Relaxed structures: P42/mnm TaO2(100) on P-3m1 Sb2Te(0001)

8 cells of TaO2(100) on 7 of Sb2Te(0001), with [001] along [5-4-10]; the film is strained by +0.0% and −0.1% in the plane and +0.1% along its normal. The learned potential PET-MAD placed the film on the substrate, for up to three pairs of terminations. DFT then relaxed up to 6 Å on each side of the interface, with the rest of the substrate held and the rest of the film rigid, and the same atoms of each slab alone.

The interface (80 O, 42 Sb, 40 Ta and 21 Te atoms), relaxed in r2SCAN+rVV10:
183
Lattice="-2.1579 11.2126 0 -8.6315 -7.4751 0 0 0 43.2" pbc="T T F"
Te -8.631 -4.982 6.502
Te -6.473 -1.245 6.502
Te -2.158 -1.245 6.502
Te -8.631 2.493 6.502
Te -4.315 2.493 6.502
Te -6.473 6.23 6.502
Te -2.158 6.23 6.502
Sb -8.627 -2.487 8.181
Sb -4.311 -2.487 8.181
Sb -6.469 1.251 8.181
Sb -2.153 1.251 8.181
Sb -8.627 4.988 8.181
Sb -4.311 4.988 8.181
Sb -2.153 8.726 8.181
Te -6.473 -3.736 10.144
Te -8.631 0.002 10.144
Te -4.315 0.002 10.144
Te 0.001 0.002 10.144
Te -6.473 3.739 10.144
Te -2.157 3.739 10.144
Te -4.315 7.477 10.144
Sb -8.632 -4.983 12.063
Sb -6.474 -1.246 12.063
Sb -2.158 -1.246 12.063
Sb -8.632 2.492 12.063
Sb -4.316 2.492 12.063
Sb -6.474 6.229 12.063
Sb -2.158 6.229 12.063
Te -8.632 -2.492 13.754
Te -4.316 -2.492 13.754
Te -6.474 1.246 13.754
Te -2.158 1.246 13.754
Te -8.632 4.983 13.754
Te -4.316 4.983 13.754
Te -2.158 8.721 13.754
Sb -6.474 -3.737 16.305
Sb -8.632 0 16.305
Sb -4.316 0 16.305
Sb 0 0 16.305
Sb -6.474 3.738 16.305
Sb -2.158 3.737 16.305
Sb -4.316 7.475 16.305
Sb -8.626 -4.987 17.823
Sb -6.471 -1.243 17.82
Sb -2.16 -1.247 17.828
Sb -8.632 2.487 17.829
Sb -4.315 2.486 17.828
Sb -6.466 6.228 17.817
Sb -2.151 6.233 17.817
Sb -8.641 -2.422 20.116
Sb -4.32 5.01 20.11
Sb -4.334 -2.45 20.173
Sb -2.147 1.234 20.239
Sb -8.617 4.966 20.154
Sb -6.482 1.247 20.33
Sb -2.174 8.734 20.258
Sb -6.52 -3.738 21.614
Sb -2.14 3.798 21.624
Sb -6.416 3.808 21.719
Sb -4.382 7.452 21.695
Sb -8.681 -0.018 21.805
Sb -4.292 -0.008 21.802
Sb -10.737 3.768 21.756
O -6.601 -0.55 24.37
O -1.843 0.234 24.423
O -7.236 2.069 24.382
O -3.324 8.832 24.369
O -3.019 5.883 24.6
O -6.253 -3.486 24.676
O -2.61 3.029 24.703
O -7.986 4.965 24.702
Ta -5.948 -1.807 25.624
Ta -1.585 1.645 25.645
Ta -6.992 3.518 25.569
Ta -2.695 7.544 25.604
Ta -2.26 4.571 25.724
Ta -6.559 0.842 25.846
Ta -7.572 6.452 25.813
Ta -3.296 10.202 25.862
O -0.692 3.434 26.341
O -6.025 5.237 26.288
O -8.675 -6.811 26.433
O -4.447 -3.038 26.354
O -5.481 2.522 26.429
O -1.265 6.231 26.403
O -4.953 -0.311 26.489
O -10.335 1.539 26.494
O -3.997 7.185 26.935
O -7.241 -2.162 26.971
O -2.87 1.519 27.041
O -8.256 3.394 27.008
O -6.701 -4.984 27.144
O -2.485 -1.276 27.102
O -7.908 0.574 27.088
O -3.493 4.353 27.097
Ta -4.934 5.636 28.049
Ta -8.16 -3.72 28.072
Ta -8.681 -1.152 28.095
Ta -3.838 0.042 28.142
Ta -9.22 1.919 28.138
Ta -4.319 2.637 28.111
Ta -9.688 4.499 28.117
Ta -5.441 8.183 28.075
O -8.998 -5.444 29.006
O -4.67 -1.707 29.031
O -10.053 0.175 29.04
O -5.766 3.913 29.008
O -5.269 1.125 29.089
O -0.962 4.792 29.071
O -6.342 6.675 29.11
O -2.019 10.47 29.096
O -6.847 -3.572 29.538
O -7.372 -0.743 29.509
O -7.884 1.976 29.538
O -3.586 5.78 29.512
O -4.114 8.596 29.498
O -2.51 0.109 29.553
O -3.084 3.025 29.56
O -8.477 4.897 29.577
Ta -5.994 -1.951 30.552
Ta -6.534 0.852 30.552
Ta -1.678 1.787 30.552
Ta -7.073 3.655 30.552
Ta -2.218 4.59 30.552
Ta -7.612 6.458 30.552
Ta -2.757 7.393 30.552
Ta -3.297 10.196 30.552
O -4.661 -3.151 31.616
O -5.2 -0.348 31.616
O -0.345 0.586 31.616
O -5.74 2.455 31.616
O -0.885 3.39 31.616
O -6.279 5.258 31.616
O -1.424 6.193 31.616
O -1.964 8.996 31.616
O -6.779 -5.007 32.035
O -7.318 -2.204 32.035
O -2.463 -1.27 32.035
O -7.858 0.599 32.035
O -3.002 1.533 32.035
O -8.397 3.402 32.035
O -3.542 4.337 32.035
O -4.081 7.14 32.035
Ta -8.172 -3.819 33.02
Ta -8.711 -1.016 33.02
Ta -3.856 -0.082 33.02
Ta -9.251 1.787 33.02
Ta -4.396 2.721 33.02
Ta -9.79 4.59 33.02
Ta -4.935 5.525 33.02
Ta -5.475 8.328 33.02
O -4.707 -1.702 34.077
O -5.247 1.101 34.077
O -0.391 2.036 34.077
O -5.786 3.905 34.077
O -0.931 4.839 34.077
O -6.326 6.708 34.077
O -1.47 7.642 34.077
O -2.01 10.445 34.077
O -6.993 -3.593 34.674
O -7.532 -0.79 34.674
O -2.677 0.145 34.674
O -8.072 2.013 34.674
O -3.217 2.948 34.674
O -8.611 4.817 34.674
O -3.756 5.751 34.674
O -4.295 8.554 34.674
Ta -5.494 -4.755 35.417
Ta -6.033 -1.952 35.417
Ta -1.178 -1.018 35.417
Ta -6.573 0.851 35.417
Ta -1.718 1.785 35.417
Ta -7.112 3.654 35.417
Ta -2.257 4.588 35.417
Ta -2.796 7.392 35.417
O -5.373 -3.28 36.666
O -5.913 -0.477 36.666
O -1.057 0.458 36.666
O -6.452 2.326 36.666
O -1.597 3.261 36.666
O -6.992 5.129 36.666
O -2.136 6.064 36.666
O -2.676 8.867 36.666

The strained slab of P42/mnm TaO2(100) alone (80 O and 40 Ta atoms), relaxed in r2SCAN+rVV10:
120
Lattice="-2.1579 11.2126 0 -8.6315 -7.4751 0 0 0 25.6" pbc="T T F"
O -1.765 0.376 6.647
O -2.264 3.079 6.639
O -6.078 -3.477 6.662
O -7.729 5.053 6.666
O -6.81 -0.664 6.904
O -7.354 2.173 6.904
O -3.064 5.882 6.931
O -3.608 8.696 6.932
Ta -5.886 -2.087 7.91
Ta -1.093 -0.845 7.905
Ta -7.026 3.835 7.911
Ta -2.111 4.459 7.904
Ta -6.582 0.85 7.996
Ta -2.807 7.389 8.024
Ta -5.496 -4.753 8.134
Ta -1.724 1.787 8.112
O -8.738 -6.783 8.747
O -4.374 -3.129 8.719
O -5.041 -0.304 8.688
O -5.578 2.495 8.686
O -6.009 5.368 8.717
O -1.239 6.239 8.662
O -1.776 9.042 8.656
O -9.263 -4.073 8.757
O -7.217 -2.213 9.269
O -2.373 -1.203 9.269
O -7.852 0.606 9.332
O -3.092 1.52 9.338
O -8.307 3.459 9.269
O -3.44 4.319 9.265
O -6.815 -5.008 9.413
O -4.028 7.156 9.405
Ta -8.165 -3.677 10.42
Ta -3.28 -2.763 10.4
Ta -8.661 -1.097 10.359
Ta -3.827 -0.195 10.378
Ta -9.237 1.886 10.358
Ta -4.411 2.842 10.377
Ta -9.735 4.465 10.418
Ta -4.857 5.429 10.398
O -8.984 -5.429 11.324
O -4.751 -1.726 11.346
O -10.073 0.178 11.289
O -5.226 1.11 11.296
O -5.834 3.918 11.348
O -0.984 4.876 11.348
O -6.279 6.72 11.313
O -2.05 10.399 11.347
O -6.828 -3.611 11.831
O -7.39 -0.714 11.808
O -2.541 0.222 11.805
O -7.911 2.007 11.807
O -3.058 2.935 11.8
O -8.462 4.9 11.826
O -3.605 5.834 11.831
O -4.13 8.54 11.838
Ta -6 -1.944 12.835
Ta -6.54 0.86 12.835
Ta -1.684 1.794 12.835
Ta -7.079 3.663 12.835
Ta -2.224 4.597 12.835
Ta -7.619 6.466 12.835
Ta -2.763 7.4 12.835
Ta -3.303 10.203 12.835
O -4.667 -3.144 13.899
O -5.207 -0.341 13.899
O -0.351 0.594 13.899
O -5.746 2.462 13.899
O -0.891 3.397 13.899
O -6.285 5.266 13.899
O -1.43 6.2 13.899
O -1.97 9.003 13.899
O -6.785 -5 14.318
O -7.324 -2.197 14.318
O -2.469 -1.262 14.318
O -7.864 0.606 14.318
O -3.009 1.541 14.318
O -8.403 3.409 14.318
O -3.548 4.344 14.318
O -4.088 7.147 14.318
Ta -7.638 -6.615 15.302
Ta -8.178 -3.812 15.302
Ta -3.323 -2.878 15.302
Ta -8.717 -1.009 15.302
Ta -3.862 -0.074 15.302
Ta -9.257 1.794 15.302
Ta -4.402 2.729 15.302
Ta -4.941 5.532 15.302
O -4.713 -1.694 16.36
O -5.253 1.109 16.36
O -0.398 2.043 16.36
O -5.792 3.912 16.36
O -0.937 4.846 16.36
O -6.332 6.715 16.36
O -1.476 7.649 16.36
O -2.016 10.453 16.36
O -6.999 -3.586 16.957
O -7.538 -0.783 16.957
O -2.683 0.152 16.957
O -8.078 2.021 16.957
O -3.223 2.955 16.957
O -8.617 4.824 16.957
O -3.762 5.758 16.957
O -4.302 8.561 16.957
Ta -5.5 -4.748 17.699
Ta -6.039 -1.945 17.699
Ta -1.184 -1.011 17.699
Ta -6.579 0.858 17.699
Ta -1.724 1.793 17.699
Ta -7.118 3.661 17.699
Ta -2.263 4.596 17.699
Ta -2.803 7.399 17.699
O -5.379 -3.273 18.949
O -5.919 -0.47 18.949
O -1.063 0.465 18.949
O -6.458 2.334 18.949
O -1.603 3.268 18.949
O -6.998 5.137 18.949
O -2.142 6.071 18.949
O -2.682 8.874 18.949

The interface (80 O, 42 Sb, 40 Ta and 21 Te atoms), relaxed in r2SCAN+rVV10:
183
Lattice="-2.1579 11.2126 0 -8.6315 -7.4751 0 0 0 44.8" pbc="T T F"
Sb -8.627 -7.472 7.193
Sb -6.469 -3.735 7.193
Sb -8.627 0.003 7.193
Sb -4.311 0.003 7.193
Sb -6.469 3.74 7.193
Sb -2.154 3.74 7.193
Sb -4.311 7.478 7.193
Sb -8.626 -4.976 8.709
Sb -6.468 -1.238 8.709
Sb -2.152 -1.238 8.709
Sb -8.626 2.5 8.709
Sb -4.31 2.5 8.709
Sb -6.468 6.237 8.709
Sb -2.152 6.237 8.709
Sb -8.635 -2.494 11.011
Sb -4.319 -2.494 11.011
Sb -6.477 1.243 11.011
Sb -2.162 1.243 11.011
Sb -8.635 4.981 11.011
Sb -4.319 4.981 11.011
Sb -2.162 8.718 11.011
Sb -6.474 -3.737 12.524
Sb -8.632 0 12.524
Sb -4.316 0 12.524
Sb 0 0 12.524
Sb -6.474 3.738 12.524
Sb -2.158 3.737 12.524
Sb -4.316 7.475 12.524
Te -8.632 -4.983 15.075
Te -6.474 -1.246 15.075
Te -2.158 -1.246 15.075
Te -8.632 2.492 15.075
Te -4.316 2.492 15.075
Te -6.474 6.229 15.075
Te -2.158 6.229 15.075
Sb -8.632 -2.492 16.766
Sb -4.316 -2.492 16.766
Sb -6.474 1.246 16.766
Sb -2.158 1.246 16.766
Sb -8.632 4.983 16.766
Sb -4.316 4.983 16.766
Sb -2.158 8.721 16.766
Te -8.627 -7.436 18.698
Te -6.467 -3.765 18.74
Te -8.616 -0.023 18.732
Te -4.327 -0.013 18.718
Te -2.143 3.725 18.698
Te -6.468 3.777 18.695
Te -4.298 7.446 18.747
Sb -2.172 -1.22 20.647
Sb -8.642 2.498 20.601
Sb -4.292 2.485 20.647
Sb -8.616 -5.007 20.745
Sb -6.464 -1.224 20.71
Sb -6.469 6.189 20.735
Sb -2.146 6.211 20.706
Te -2.236 1.233 22.347
Te -6.494 1.262 22.27
Te -2.104 8.718 22.262
Te -4.207 -2.439 22.365
Te -8.651 4.943 22.384
Te -4.284 4.939 22.394
Te -8.572 -2.481 22.457
O -0.546 0.727 24.863
O -6.611 5.402 24.884
O -5.795 -0.286 25.098
O -1.632 3.312 25.065
O -2.124 6.255 25.148
O -5.535 -3.256 25.17
O -6.436 2.487 25.219
O -2.714 9.023 25.284
Ta -5.026 -1.728 26.104
Ta -1.224 4.826 26.068
Ta -5.997 4.161 26.21
Ta -2.223 10.694 26.231
Ta -5.616 1.195 26.295
Ta -0.705 2.026 26.338
Ta -1.849 7.732 26.318
Ta -6.649 6.689 26.364
O -8.36 -3.711 26.925
O -3.509 -2.762 26.922
O -8.93 -0.928 26.922
O -9.421 1.855 26.95
O -4.575 2.779 26.941
O -7.72 -6.418 27.048
O -4.11 0.002 26.986
O -4.971 5.728 26.956
O -6.252 -1.854 27.514
O -2.441 4.659 27.504
O -1.404 -0.907 27.56
O -6.896 0.9 27.611
O -2.078 1.82 27.605
O -7.303 3.747 27.573
O -5.801 -4.695 27.694
O -3.073 7.468 27.685
Ta -7.201 -3.387 28.633
Ta -7.707 -0.814 28.618
Ta -2.857 0.119 28.629
Ta -8.253 2.201 28.638
Ta -3.408 3.148 28.626
Ta -4.49 8.748 28.636
Ta -8.733 4.786 28.688
Ta -3.879 5.721 28.659
O -9.108 0.48 29.547
O -8.009 -5.112 29.573
O -8.645 -2.331 29.596
O -3.782 -1.421 29.594
O -4.25 1.438 29.556
O -9.712 3.239 29.596
O -4.865 4.198 29.593
O -5.316 7.007 29.556
O -5.861 -3.267 30.071
O -6.409 -0.42 30.058
O -1.579 0.519 30.073
O -6.95 2.286 30.082
O -2.072 3.244 30.06
O -7.51 5.225 30.122
O -2.623 6.148 30.086
O -3.191 8.87 30.09
Ta -5.027 -1.629 31.087
Ta -5.567 1.174 31.087
Ta -0.711 2.108 31.087
Ta -6.106 3.977 31.087
Ta -1.251 4.911 31.087
Ta -6.646 6.78 31.087
Ta -1.79 7.715 31.087
Ta -2.33 10.518 31.087
O -8.01 -6.567 32.151
O -8.549 -3.764 32.151
O -3.694 -2.83 32.151
O -9.089 -0.961 32.151
O -4.234 -0.026 32.151
O -9.628 1.842 32.151
O -4.773 2.777 32.151
O -5.312 5.58 32.151
O -5.812 -4.686 32.57
O -6.351 -1.883 32.57
O -1.496 -0.948 32.57
O -6.891 0.921 32.57
O -2.036 1.855 32.57
O -7.43 3.724 32.57
O -2.575 4.658 32.57
O -3.115 7.461 32.57
Ta -7.205 -3.498 33.555
Ta -7.744 -0.694 33.555
Ta -2.889 0.24 33.555
Ta -8.284 2.109 33.555
Ta -3.429 3.043 33.555
Ta -8.823 4.912 33.555
Ta -3.968 5.846 33.555
Ta -4.508 8.649 33.555
O -8.056 -5.118 34.612
O -8.595 -2.314 34.612
O -3.74 -1.38 34.612
O -9.135 0.489 34.612
O -4.28 1.423 34.612
O -9.674 3.292 34.612
O -4.819 4.226 34.612
O -5.359 7.029 34.612
O -6.026 -3.271 35.209
O -6.566 -0.468 35.209
O -1.71 0.466 35.209
O -7.105 2.335 35.209
O -2.25 3.269 35.209
O -7.644 5.138 35.209
O -2.789 6.072 35.209
O -3.329 8.876 35.209
Ta -5.066 -1.631 35.952
Ta -5.606 1.173 35.952
Ta -0.751 2.107 35.952
Ta -6.145 3.976 35.952
Ta -1.29 4.91 35.952
Ta -6.685 6.779 35.952
Ta -1.83 7.713 35.952
Ta -2.369 10.516 35.952
O -8.722 -6.696 37.202
O -9.261 -3.893 37.202
O -4.406 -2.958 37.202
O -9.801 -1.09 37.202
O -4.946 -0.155 37.202
O -10.34 1.714 37.202
O -5.485 2.648 37.202
O -6.025 5.451 37.202
